Relaxed structures from a DFT study of an adlayer of atomic Al on Al-terminated Al3Ta(110)

They can include metastable forms and reference structures, such as a clean host or a free molecule. Learned potentials proposed many of the starting structures, and made any amorphous part.

A slab (Al75Ta18), relaxed in rev-vdW-DF2 with the first 48 atoms held:
93
Lattice="10.8783 0 0 -2.7196 12.8247 0 0 0 25" pbc="T T F"
Al 1.36 2.138 6
Al 4.079 2.138 6
Al 6.799 2.138 6
Al 9.518 2.138 6
Al -1.36 6.412 6
Al 1.36 6.412 6
Al 4.079 6.412 6
Al 6.799 6.412 6
Al -1.36 10.687 6
Al 1.36 10.687 6
Al 4.079 10.687 6
Al 6.799 10.687 6
Al 0 0 7.36
Ta 2.72 0 7.36
Al 5.439 0 7.36
Ta 8.159 0 7.36
Ta 0 4.275 7.36
Al 2.72 4.275 7.36
Ta 5.439 4.275 7.36
Al 8.159 4.275 7.36
Al 0 8.55 7.36
Ta 2.72 8.55 7.36
Al 5.439 8.55 7.36
Ta 8.159 8.55 7.36
Al 1.36 2.138 8.72
Al 4.079 2.138 8.72
Al 6.799 2.138 8.72
Al 9.518 2.138 8.72
Al -1.36 6.412 8.72
Al 1.36 6.412 8.72
Al 4.079 6.412 8.72
Al 6.799 6.412 8.72
Al -1.36 10.687 8.72
Al 1.36 10.687 8.72
Al 4.079 10.687 8.72
Al 6.799 10.687 8.72
Ta 0 0 10.079
Al 2.72 0 10.079
Ta 5.439 0 10.079
Al 8.159 0 10.079
Al 0 4.275 10.079
Ta 2.72 4.275 10.079
Al 5.439 4.275 10.079
Ta 8.159 4.275 10.079
Ta 0 8.55 10.079
Al 2.72 8.55 10.079
Ta 5.439 8.55 10.079
Al 8.159 8.55 10.079
Al 4.069 2.137 11.431
Al 6.803 2.135 11.437
Al 9.509 2.14 11.449
Al 1.368 6.399 11.441
Al 4.076 6.409 11.441
Al 6.807 6.415 11.445
Al -1.354 10.689 11.386
Al 1.369 10.681 11.426
Al 4.09 10.689 11.433
Al 1.352 2.138 11.452
Al 9.511 6.412 11.452
Al 6.801 10.69 11.454
Ta 2.742 8.558 12.692
Ta 8.174 8.577 12.739
Ta 0.002 12.796 12.736
Ta 5.442 12.809 12.739
Ta -0.021 4.274 12.82
Ta 5.418 4.271 12.816
Al 0.026 8.494 12.835
Al 0.003 0.019 12.88
Al 5.457 8.529 12.861
Al 2.735 12.821 12.866
Al 8.139 4.292 13.027
Al 2.694 4.26 13.084
Al -1.284 10.654 14.003
Al 4.04 2.125 14.136
Al 6.73 2.185 14.145
Al 1.396 10.608 14.143
Al 1.312 2.092 14.184
Al 9.451 2.193 14.171
Al 1.346 6.395 14.16
Al 4.043 6.397 14.15
Al 6.748 6.381 14.197
Al 9.513 6.419 14.203
Al 4.083 10.67 14.16
Al 6.819 10.664 14.234
Al 7.798 0.168 15.608
Al 2.628 8.393 15.611
Al -0.083 8.602 15.628
Al 10.406 0.207 15.732
Al 8.009 8.216 15.69
Al 5.293 8.494 15.671
Al -0.34 12.622 15.656
Al 2.374 12.716 15.683
Al -2.21 10.657 16.483

A slab (Al75Ta18), relaxed in rev-vdW-DF2 with the first 48 atoms held:
93
Lattice="10.8783 0 0 -2.7196 12.8247 0 0 0 25" pbc="T T F"
Al 1.36 2.138 6
Al 4.079 2.138 6
Al 6.799 2.138 6
Al 9.518 2.138 6
Al -1.36 6.412 6
Al 1.36 6.412 6
Al 4.079 6.412 6
Al 6.799 6.412 6
Al -1.36 10.687 6
Al 1.36 10.687 6
Al 4.079 10.687 6
Al 6.799 10.687 6
Al 0 0 7.36
Ta 2.72 0 7.36
Al 5.439 0 7.36
Ta 8.159 0 7.36
Ta 0 4.275 7.36
Al 2.72 4.275 7.36
Ta 5.439 4.275 7.36
Al 8.159 4.275 7.36
Al 0 8.55 7.36
Ta 2.72 8.55 7.36
Al 5.439 8.55 7.36
Ta 8.159 8.55 7.36
Al 1.36 2.138 8.72
Al 4.079 2.138 8.72
Al 6.799 2.138 8.72
Al 9.518 2.138 8.72
Al -1.36 6.412 8.72
Al 1.36 6.412 8.72
Al 4.079 6.412 8.72
Al 6.799 6.412 8.72
Al -1.36 10.687 8.72
Al 1.36 10.687 8.72
Al 4.079 10.687 8.72
Al 6.799 10.687 8.72
Ta 0 0 10.079
Al 2.72 0 10.079
Ta 5.439 0 10.079
Al 8.159 0 10.079
Al 0 4.275 10.079
Ta 2.72 4.275 10.079
Al 5.439 4.275 10.079
Ta 8.159 4.275 10.079
Ta 0 8.55 10.079
Al 2.72 8.55 10.079
Ta 5.439 8.55 10.079
Al 8.159 8.55 10.079
Al 1.358 2.136 11.439
Al 4.083 2.135 11.438
Al 6.795 2.138 11.44
Al 9.521 2.139 11.441
Al -1.36 6.414 11.439
Al 1.357 6.416 11.435
Al 4.083 6.416 11.438
Al 6.796 6.414 11.442
Al -1.362 10.689 11.448
Al 1.362 10.689 11.447
Al 4.08 10.684 11.441
Al 6.799 10.683 11.44
Ta -0.003 4.284 12.743
Ta 5.44 4.278 12.742
Al 5.463 0.015 12.798
Al 10.854 0.015 12.798
Al 0 8.539 12.771
Al 5.44 8.542 12.777
Ta 2.721 8.554 12.833
Ta 8.158 8.556 12.835
Ta 5.44 12.815 12.771
Ta 2.72 0 12.855
Al 2.72 4.279 12.864
Al 8.157 4.266 12.863
Al 6.81 2.121 14.203
Al 9.505 2.123 14.201
Al 1.356 2.194 14.183
Al 4.084 2.192 14.178
Al 1.368 6.386 14.18
Al 4.073 6.389 14.183
Al 6.803 6.389 14.191
Al 9.508 6.386 14.193
Al -1.369 10.679 14.2
Al 1.372 10.678 14.202
Al 4.085 10.719 14.197
Al 6.797 10.72 14.197
Al 0.07 0.06 15.546
Al 5.37 0.055 15.546
Al 0.005 8.527 15.468
Al 5.436 8.529 15.475
Al -0.01 4.239 15.664
Al 2.717 4.208 15.74
Al 5.444 4.246 15.667
Al 8.154 4.258 15.718
Al 2.72 0.198 15.805

A slab (Al75Ta18), relaxed in rev-vdW-DF2 with the first 48 atoms held:
93
Lattice="10.8783 0 0 -2.7196 12.8247 0 0 0 25" pbc="T T F"
Al 1.36 2.138 6
Al 4.079 2.138 6
Al 6.799 2.138 6
Al 9.518 2.138 6
Al -1.36 6.412 6
Al 1.36 6.412 6
Al 4.079 6.412 6
Al 6.799 6.412 6
Al -1.36 10.687 6
Al 1.36 10.687 6
Al 4.079 10.687 6
Al 6.799 10.687 6
Al 0 0 7.36
Ta 2.72 0 7.36
Al 5.439 0 7.36
Ta 8.159 0 7.36
Ta 0 4.275 7.36
Al 2.72 4.275 7.36
Ta 5.439 4.275 7.36
Al 8.159 4.275 7.36
Al 0 8.55 7.36
Ta 2.72 8.55 7.36
Al 5.439 8.55 7.36
Ta 8.159 8.55 7.36
Al 1.36 2.138 8.72
Al 4.079 2.138 8.72
Al 6.799 2.138 8.72
Al 9.518 2.138 8.72
Al -1.36 6.412 8.72
Al 1.36 6.412 8.72
Al 4.079 6.412 8.72
Al 6.799 6.412 8.72
Al -1.36 10.687 8.72
Al 1.36 10.687 8.72
Al 4.079 10.687 8.72
Al 6.799 10.687 8.72
Ta 0 0 10.079
Al 2.72 0 10.079
Ta 5.439 0 10.079
Al 8.159 0 10.079
Al 0 4.275 10.079
Ta 2.72 4.275 10.079
Al 5.439 4.275 10.079
Ta 8.159 4.275 10.079
Ta 0 8.55 10.079
Al 2.72 8.55 10.079
Ta 5.439 8.55 10.079
Al 8.159 8.55 10.079
Al 1.357 2.134 11.441
Al 4.087 2.141 11.446
Al 9.527 2.125 11.441
Al -1.35 6.405 11.426
Al 1.371 6.414 11.434
Al 6.805 6.414 11.384
Al -1.37 10.687 11.432
Al 1.364 10.685 11.438
Al 4.069 10.69 11.449
Al 6.791 2.137 11.453
Al 4.082 6.415 11.454
Al 6.791 10.688 11.452
Ta 0.023 4.284 12.691
Ta 5.456 4.303 12.742
Ta 2.724 8.534 12.739
Ta 8.161 8.52 12.734
Ta 8.137 -0.001 12.821
Al 8.185 4.22 12.835
Ta -0.021 12.82 12.816
Al 2.738 4.255 12.862
Al 0.016 8.548 12.865
Al 5.442 8.571 12.879
Al 5.419 0.017 13.025
Al 8.133 12.808 13.086
Al 6.877 6.384 13.999
Al 1.321 2.124 14.148
Al -1.321 6.335 14.142
Al -1.4 10.673 14.137
Al 1.291 10.735 14.147
Al 4.025 2.103 14.197
Al 6.791 2.143 14.204
Al 9.503 2.121 14.158
Al 1.366 6.398 14.161
Al 4.101 6.39 14.234
Al 6.752 10.642 14.185
Al 4.011 10.743 14.171
Al -0.101 4.121 15.609
Al 8.063 4.334 15.625
Al 2.369 8.725 15.612
Al 5.279 3.928 15.696
Al 2.565 4.22 15.669
Al -0.335 8.443 15.68
Al 7.826 8.351 15.656
Al 4.979 8.759 15.732
Al 5.944 6.373 16.475

A slab (Al78Ta18), relaxed in rev-vdW-DF2 with the first 48 atoms held:
96
Lattice="10.8783 0 0 -2.7196 12.8247 0 0 0 25" pbc="T T F"
Al 1.36 2.138 6
Al 4.079 2.138 6
Al 6.799 2.138 6
Al 9.518 2.138 6
Al -1.36 6.412 6
Al 1.36 6.412 6
Al 4.079 6.412 6
Al 6.799 6.412 6
Al -1.36 10.687 6
Al 1.36 10.687 6
Al 4.079 10.687 6
Al 6.799 10.687 6
Al 0 0 7.36
Ta 2.72 0 7.36
Al 5.439 0 7.36
Ta 8.159 0 7.36
Ta 0 4.275 7.36
Al 2.72 4.275 7.36
Ta 5.439 4.275 7.36
Al 8.159 4.275 7.36
Al 0 8.55 7.36
Ta 2.72 8.55 7.36
Al 5.439 8.55 7.36
Ta 8.159 8.55 7.36
Al 1.36 2.138 8.72
Al 4.079 2.138 8.72
Al 6.799 2.138 8.72
Al 9.518 2.138 8.72
Al -1.36 6.412 8.72
Al 1.36 6.412 8.72
Al 4.079 6.412 8.72
Al 6.799 6.412 8.72
Al -1.36 10.687 8.72
Al 1.36 10.687 8.72
Al 4.079 10.687 8.72
Al 6.799 10.687 8.72
Ta 0 0 10.079
Al 2.72 0 10.079
Ta 5.439 0 10.079
Al 8.159 0 10.079
Al 0 4.275 10.079
Ta 2.72 4.275 10.079
Al 5.439 4.275 10.079
Ta 8.159 4.275 10.079
Ta 0 8.55 10.079
Al 2.72 8.55 10.079
Ta 5.439 8.55 10.079
Al 8.159 8.55 10.079
Al 1.356 2.131 11.449
Al 4.083 2.132 11.448
Al 6.795 2.131 11.449
Al 9.522 2.132 11.448
Al -1.359 6.412 11.419
Al 1.36 6.412 11.42
Al 4.08 6.412 11.42
Al 6.799 6.412 11.42
Al -1.363 10.693 11.447
Al 1.365 10.693 11.449
Al 4.076 10.692 11.447
Al 6.804 10.693 11.449
Ta 0.001 4.296 12.706
Ta 5.44 4.295 12.705
Ta 2.721 8.528 12.707
Ta 8.16 8.528 12.707
Ta 2.721 -0.001 12.837
Ta 8.16 -0.001 12.837
Al 2.721 4.279 12.878
Al 8.16 4.279 12.878
Al 0.001 8.543 12.878
Al 5.441 8.541 12.878
Al 0.001 -0.001 13.109
Al 2.721 12.823 13.109
Al -1.358 6.41 14.146
Al 1.361 6.41 14.145
Al 4.081 6.41 14.146
Al 6.8 6.41 14.146
Al 1.37 2.168 14.168
Al 4.073 2.169 14.161
Al 6.809 2.168 14.168
Al 9.513 2.169 14.162
Al -1.352 10.654 14.159
Al 1.351 10.654 14.166
Al 4.087 10.654 14.159
Al 6.79 10.654 14.166
Al 0.003 4.344 15.539
Al 5.443 4.343 15.539
Al 2.718 8.472 15.54
Al 8.156 8.472 15.539
Al 2.723 4.332 15.706
Al 8.162 4.333 15.707
Al -0.002 8.484 15.705
Al 5.437 8.485 15.705
Al -1.359 6.408 16.982
Al 1.361 6.407 16.982
Al 4.08 6.407 16.982
Al 6.8 6.408 16.983

A slab (Al78Ta18), relaxed in rev-vdW-DF2 with the first 48 atoms held:
96
Lattice="10.8783 0 0 -2.7196 12.8247 0 0 0 25" pbc="T T F"
Al 1.36 2.138 6
Al 4.079 2.138 6
Al 6.799 2.138 6
Al 9.518 2.138 6
Al -1.36 6.412 6
Al 1.36 6.412 6
Al 4.079 6.412 6
Al 6.799 6.412 6
Al -1.36 10.687 6
Al 1.36 10.687 6
Al 4.079 10.687 6
Al 6.799 10.687 6
Al 0 0 7.36
Ta 2.72 0 7.36
Al 5.439 0 7.36
Ta 8.159 0 7.36
Ta 0 4.275 7.36
Al 2.72 4.275 7.36
Ta 5.439 4.275 7.36
Al 8.159 4.275 7.36
Al 0 8.55 7.36
Ta 2.72 8.55 7.36
Al 5.439 8.55 7.36
Ta 8.159 8.55 7.36
Al 1.36 2.138 8.72
Al 4.079 2.138 8.72
Al 6.799 2.138 8.72
Al 9.518 2.138 8.72
Al -1.36 6.412 8.72
Al 1.36 6.412 8.72
Al 4.079 6.412 8.72
Al 6.799 6.412 8.72
Al -1.36 10.687 8.72
Al 1.36 10.687 8.72
Al 4.079 10.687 8.72
Al 6.799 10.687 8.72
Ta 0 0 10.079
Al 2.72 0 10.079
Ta 5.439 0 10.079
Al 8.159 0 10.079
Al 0 4.275 10.079
Ta 2.72 4.275 10.079
Al 5.439 4.275 10.079
Ta 8.159 4.275 10.079
Ta 0 8.55 10.079
Al 2.72 8.55 10.079
Ta 5.439 8.55 10.079
Al 8.159 8.55 10.079
Al 1.356 2.131 11.449
Al 4.083 2.131 11.446
Al 6.795 2.131 11.449
Al 9.522 2.131 11.446
Al -1.359 6.412 11.419
Al 1.36 6.413 11.419
Al 4.08 6.412 11.419
Al 6.8 6.412 11.419
Al -1.363 10.693 11.447
Al 1.365 10.694 11.448
Al 4.076 10.693 11.447
Al 6.803 10.694 11.448
Ta 0 4.295 12.708
Ta 5.439 4.295 12.708
Ta 2.72 8.53 12.707
Ta 8.16 8.529 12.708
Ta 2.72 -0.001 12.836
Ta 8.159 0 12.836
Al 2.719 4.283 12.879
Al 8.158 4.283 12.879
Al 0.001 8.543 12.879
Al 5.44 8.542 12.879
Al 0 -0.001 13.112
Al 5.439 -0.001 13.112
Al -1.36 6.413 14.149
Al 1.36 6.412 14.147
Al 4.079 6.413 14.148
Al 6.799 6.413 14.147
Al 1.37 2.171 14.165
Al 4.071 2.172 14.156
Al 6.809 2.172 14.165
Al 9.511 2.172 14.156
Al -1.351 10.652 14.159
Al 1.349 10.653 14.166
Al 4.087 10.653 14.157
Al 6.789 10.654 14.165
Al 0.001 4.354 15.542
Al 5.441 4.354 15.541
Al 2.715 8.471 15.54
Al 8.155 8.473 15.542
Al 2.721 4.332 15.707
Al 8.16 4.333 15.707
Al -0.005 8.491 15.706
Al 5.437 8.492 15.705
Al 1.358 6.412 16.982
Al 4.078 6.413 16.98
Al 6.797 6.412 16.98
Al 9.515 6.414 16.981

A slab (Al78Ta18), relaxed in rev-vdW-DF2 with the first 48 atoms held:
96
Lattice="10.8783 0 0 -2.7196 12.8247 0 0 0 25" pbc="T T F"
Al 1.36 2.138 6
Al 4.079 2.138 6
Al 6.799 2.138 6
Al 9.518 2.138 6
Al -1.36 6.412 6
Al 1.36 6.412 6
Al 4.079 6.412 6
Al 6.799 6.412 6
Al -1.36 10.687 6
Al 1.36 10.687 6
Al 4.079 10.687 6
Al 6.799 10.687 6
Al 0 0 7.36
Ta 2.72 0 7.36
Al 5.439 0 7.36
Ta 8.159 0 7.36
Ta 0 4.275 7.36
Al 2.72 4.275 7.36
Ta 5.439 4.275 7.36
Al 8.159 4.275 7.36
Al 0 8.55 7.36
Ta 2.72 8.55 7.36
Al 5.439 8.55 7.36
Ta 8.159 8.55 7.36
Al 1.36 2.138 8.72
Al 4.079 2.138 8.72
Al 6.799 2.138 8.72
Al 9.518 2.138 8.72
Al -1.36 6.412 8.72
Al 1.36 6.412 8.72
Al 4.079 6.412 8.72
Al 6.799 6.412 8.72
Al -1.36 10.687 8.72
Al 1.36 10.687 8.72
Al 4.079 10.687 8.72
Al 6.799 10.687 8.72
Ta 0 0 10.079
Al 2.72 0 10.079
Ta 5.439 0 10.079
Al 8.159 0 10.079
Al 0 4.275 10.079
Ta 2.72 4.275 10.079
Al 5.439 4.275 10.079
Ta 8.159 4.275 10.079
Ta 0 8.55 10.079
Al 2.72 8.55 10.079
Ta 5.439 8.55 10.079
Al 8.159 8.55 10.079
Al 1.36 2.138 11.442
Al 4.079 2.138 11.442
Al 6.798 2.137 11.442
Al 9.519 2.138 11.443
Al -1.36 6.413 11.442
Al 1.359 6.413 11.443
Al 4.079 6.412 11.442
Al 6.799 6.412 11.443
Al -1.36 10.687 11.442
Al 1.36 10.687 11.442
Al 4.08 10.687 11.443
Al 6.799 10.688 11.442
Ta 2.72 0.001 12.753
Ta 8.159 0 12.754
Ta 0 4.275 12.754
Ta 5.439 4.275 12.753
Ta 2.72 8.549 12.753
Ta 8.159 8.549 12.754
Al 0 0.001 12.866
Al 5.439 0 12.867
Al 2.719 4.275 12.867
Al 8.159 4.273 12.867
Al 5.439 8.548 12.867
Al 0 8.551 12.867
Al 1.359 2.138 14.201
Al 4.079 2.136 14.197
Al 6.798 2.138 14.201
Al 9.518 2.136 14.198
Al -1.36 6.412 14.199
Al 1.359 6.411 14.199
Al 4.079 6.414 14.201
Al 6.798 6.41 14.199
Al -1.359 10.688 14.198
Al 1.36 10.686 14.201
Al 4.079 10.688 14.197
Al 6.799 10.687 14.199
Al -0.001 0 15.713
Al 2.719 -0.001 15.664
Al 5.439 -0.001 15.713
Al 8.158 0 15.663
Al 0 4.274 15.665
Al 2.72 4.276 15.714
Al 5.439 4.275 15.664
Al 8.16 4.273 15.713
Al 0.001 8.549 15.712
Al 2.721 8.548 15.665
Al 5.44 8.548 15.713
Al 8.16 8.548 15.664

A slab (Al81Ta18), relaxed in rev-vdW-DF2 with the first 48 atoms held:
99
Lattice="10.8783 0 0 -2.7196 12.8247 0 0 0 25" pbc="T T F"
Al 1.36 2.138 6
Al 4.079 2.138 6
Al 6.799 2.138 6
Al 9.518 2.138 6
Al -1.36 6.412 6
Al 1.36 6.412 6
Al 4.079 6.412 6
Al 6.799 6.412 6
Al -1.36 10.687 6
Al 1.36 10.687 6
Al 4.079 10.687 6
Al 6.799 10.687 6
Al 0 0 7.36
Ta 2.72 0 7.36
Al 5.439 0 7.36
Ta 8.159 0 7.36
Ta 0 4.275 7.36
Al 2.72 4.275 7.36
Ta 5.439 4.275 7.36
Al 8.159 4.275 7.36
Al 0 8.55 7.36
Ta 2.72 8.55 7.36
Al 5.439 8.55 7.36
Ta 8.159 8.55 7.36
Al 1.36 2.138 8.72
Al 4.079 2.138 8.72
Al 6.799 2.138 8.72
Al 9.518 2.138 8.72
Al -1.36 6.412 8.72
Al 1.36 6.412 8.72
Al 4.079 6.412 8.72
Al 6.799 6.412 8.72
Al -1.36 10.687 8.72
Al 1.36 10.687 8.72
Al 4.079 10.687 8.72
Al 6.799 10.687 8.72
Ta 0 0 10.079
Al 2.72 0 10.079
Ta 5.439 0 10.079
Al 8.159 0 10.079
Al 0 4.275 10.079
Ta 2.72 4.275 10.079
Al 5.439 4.275 10.079
Ta 8.159 4.275 10.079
Ta 0 8.55 10.079
Al 2.72 8.55 10.079
Ta 5.439 8.55 10.079
Al 8.159 8.55 10.079
Al 9.519 2.134 11.449
Al 1.359 6.412 11.437
Al 4.081 6.413 11.436
Al 6.799 6.412 11.436
Al 9.516 6.412 11.436
Al 4.079 10.691 11.449
Al 1.36 2.132 11.453
Al 4.079 2.133 11.453
Al 6.799 2.134 11.452
Al -1.36 10.692 11.454
Al 1.359 10.692 11.452
Al 6.799 10.69 11.452
Ta -0.005 4.267 12.747
Ta 5.44 4.267 12.741
Ta 2.721 8.557 12.748
Ta 8.155 8.559 12.74
Ta 2.719 0 12.823
Ta 8.158 0 12.772
Al 10.859 0.002 12.801
Al 2.737 12.823 12.798
Al 2.717 4.314 12.902
Al 8.157 4.304 12.901
Al -0.002 8.51 12.902
Al 5.438 8.521 12.901
Al 6.808 2.141 14.202
Al 9.506 2.133 14.191
Al 1.362 2.18 14.193
Al 4.069 2.182 14.193
Al 1.355 6.411 14.191
Al 4.075 6.406 14.184
Al 6.794 6.412 14.177
Al 9.513 6.422 14.184
Al -1.357 10.645 14.194
Al 1.349 10.643 14.191
Al 4.086 10.685 14.19
Al 6.784 10.691 14.204
Al 0.058 0.005 15.53
Al 2.661 12.82 15.52
Al -0.005 4.397 15.582
Al 5.435 4.37 15.569
Al 2.71 8.426 15.581
Al 8.148 8.457 15.569
Al 2.72 0 15.781
Al 2.707 4.212 15.81
Al 8.158 4.292 15.775
Al 5.424 8.536 15.776
Al -0.001 8.611 15.809
Al 1.348 6.411 16.986
Al 4.061 6.376 16.993
Al 6.788 6.414 17
Al -1.363 6.45 16.995

A slab (Al81Ta18), relaxed in rev-vdW-DF2 with the first 48 atoms held:
99
Lattice="10.8783 0 0 -2.7196 12.8247 0 0 0 25" pbc="T T F"
Al 1.36 2.138 6
Al 4.079 2.138 6
Al 6.799 2.138 6
Al 9.518 2.138 6
Al -1.36 6.412 6
Al 1.36 6.412 6
Al 4.079 6.412 6
Al 6.799 6.412 6
Al -1.36 10.687 6
Al 1.36 10.687 6
Al 4.079 10.687 6
Al 6.799 10.687 6
Al 0 0 7.36
Ta 2.72 0 7.36
Al 5.439 0 7.36
Ta 8.159 0 7.36
Ta 0 4.275 7.36
Al 2.72 4.275 7.36
Ta 5.439 4.275 7.36
Al 8.159 4.275 7.36
Al 0 8.55 7.36
Ta 2.72 8.55 7.36
Al 5.439 8.55 7.36
Ta 8.159 8.55 7.36
Al 1.36 2.138 8.72
Al 4.079 2.138 8.72
Al 6.799 2.138 8.72
Al 9.518 2.138 8.72
Al -1.36 6.412 8.72
Al 1.36 6.412 8.72
Al 4.079 6.412 8.72
Al 6.799 6.412 8.72
Al -1.36 10.687 8.72
Al 1.36 10.687 8.72
Al 4.079 10.687 8.72
Al 6.799 10.687 8.72
Ta 0 0 10.079
Al 2.72 0 10.079
Ta 5.439 0 10.079
Al 8.159 0 10.079
Al 0 4.275 10.079
Ta 2.72 4.275 10.079
Al 5.439 4.275 10.079
Ta 8.159 4.275 10.079
Ta 0 8.55 10.079
Al 2.72 8.55 10.079
Ta 5.439 8.55 10.079
Al 8.159 8.55 10.079
Al 1.359 2.131 11.446
Al 4.088 2.146 11.44
Al 6.814 2.149 11.447
Al 9.523 2.13 11.404
Al -1.36 6.412 11.399
Al 4.079 6.413 11.437
Al -1.364 10.694 11.405
Al 1.346 10.677 11.444
Al 4.071 10.679 11.442
Al 6.799 10.693 11.447
Al 1.357 6.424 11.453
Al 6.801 6.401 11.453
Ta 0.011 4.271 12.747
Ta 8.146 8.552 12.746
Ta 2.716 0.018 12.775
Al 5.443 0.001 12.845
Ta 5.471 4.281 12.809
Ta 2.686 8.546 12.809
Ta 5.445 12.806 12.774
Al 2.729 4.268 12.863
Al 8.179 4.29 12.945
Al -0.023 8.532 12.941
Al 5.428 8.561 12.865
Al -2.719 12.823 12.941
Al 9.568 2.145 14.043
Al -1.359 6.409 14.046
Al -1.412 10.678 14.047
Al 4.129 2.111 14.165
Al 6.846 2.107 14.184
Al 1.414 2.193 14.196
Al 1.357 6.328 14.216
Al 4.08 6.412 14.151
Al 6.804 6.497 14.217
Al 6.744 10.631 14.204
Al 1.304 10.709 14.177
Al 4.026 10.725 14.175
Al 8.46 0.148 15.637
Al -0.192 4.276 15.639
Al 8.365 8.535 15.626
Al -0.32 12.687 15.642
Al 3.19 4.251 15.653
Al 5.957 4.283 15.708
Al 2.183 8.55 15.711
Al 4.946 8.569 15.653
Al 2.658 12.814 15.655
Al -0.037 1.449 16.395
Al 8.373 2.866 16.397
Al 8.334 5.724 16.414
Al -0.177 7.09 16.418
Al -0.22 9.958 16.405
Al 8.196 11.364 16.409

A slab (Al81Ta18), relaxed in rev-vdW-DF2 with the first 48 atoms held:
99
Lattice="10.8783 0 0 -2.7196 12.8247 0 0 0 25" pbc="T T F"
Al 1.36 2.138 6
Al 4.079 2.138 6
Al 6.799 2.138 6
Al 9.518 2.138 6
Al -1.36 6.412 6
Al 1.36 6.412 6
Al 4.079 6.412 6
Al 6.799 6.412 6
Al -1.36 10.687 6
Al 1.36 10.687 6
Al 4.079 10.687 6
Al 6.799 10.687 6
Al 0 0 7.36
Ta 2.72 0 7.36
Al 5.439 0 7.36
Ta 8.159 0 7.36
Ta 0 4.275 7.36
Al 2.72 4.275 7.36
Ta 5.439 4.275 7.36
Al 8.159 4.275 7.36
Al 0 8.55 7.36
Ta 2.72 8.55 7.36
Al 5.439 8.55 7.36
Ta 8.159 8.55 7.36
Al 1.36 2.138 8.72
Al 4.079 2.138 8.72
Al 6.799 2.138 8.72
Al 9.518 2.138 8.72
Al -1.36 6.412 8.72
Al 1.36 6.412 8.72
Al 4.079 6.412 8.72
Al 6.799 6.412 8.72
Al -1.36 10.687 8.72
Al 1.36 10.687 8.72
Al 4.079 10.687 8.72
Al 6.799 10.687 8.72
Ta 0 0 10.079
Al 2.72 0 10.079
Ta 5.439 0 10.079
Al 8.159 0 10.079
Al 0 4.275 10.079
Ta 2.72 4.275 10.079
Al 5.439 4.275 10.079
Ta 8.159 4.275 10.079
Ta 0 8.55 10.079
Al 2.72 8.55 10.079
Ta 5.439 8.55 10.079
Al 8.159 8.55 10.079
Al 9.514 2.136 11.441
Al 1.356 6.405 11.434
Al 4.081 6.413 11.431
Al 6.799 6.411 11.432
Al 9.517 6.404 11.434
Al -1.358 10.693 11.439
Al 1.358 10.694 11.438
Al 1.36 2.127 11.453
Al 4.077 2.134 11.461
Al 6.801 2.144 11.453
Al 4.076 10.698 11.457
Al 6.801 10.697 11.457
Ta 5.436 4.271 12.74
Ta 2.713 8.552 12.736
Ta 8.162 8.552 12.733
Al 5.456 0.006 12.809
Ta 8.159 0.017 12.766
Al 10.86 0.002 12.803
Ta -0.004 4.252 12.755
Al 2.715 4.327 12.905
Al 8.158 4.303 12.912
Al -0.003 8.491 12.921
Al 5.438 8.547 12.901
Ta 0.001 12.819 12.885
Al -1.388 10.617 14.127
Al 1.386 10.616 14.128
Al 6.809 2.149 14.209
Al 9.509 2.122 14.173
Al 1.367 2.177 14.184
Al 4.061 2.2 14.204
Al 1.355 6.416 14.18
Al 4.077 6.423 14.17
Al 6.797 6.422 14.167
Al 9.515 6.415 14.178
Al 4.096 10.729 14.219
Al 6.78 10.73 14.216
Al 2.649 8.478 15.539
Al 8.223 8.483 15.531
Al -2.525 12.801 15.515
Al 2.525 12.793 15.521
Al -0.004 4.434 15.621
Al 5.439 4.387 15.572
Al 5.437 8.537 15.747
Al 2.693 4.297 15.812
Al 8.18 4.311 15.803
Al 0.002 9.093 16.148
Al -0.001 11.935 16.097
Al 4.064 6.449 17.007
Al 6.81 6.458 17.007
Al -1.327 6.573 16.97
Al 1.326 6.558 16.97
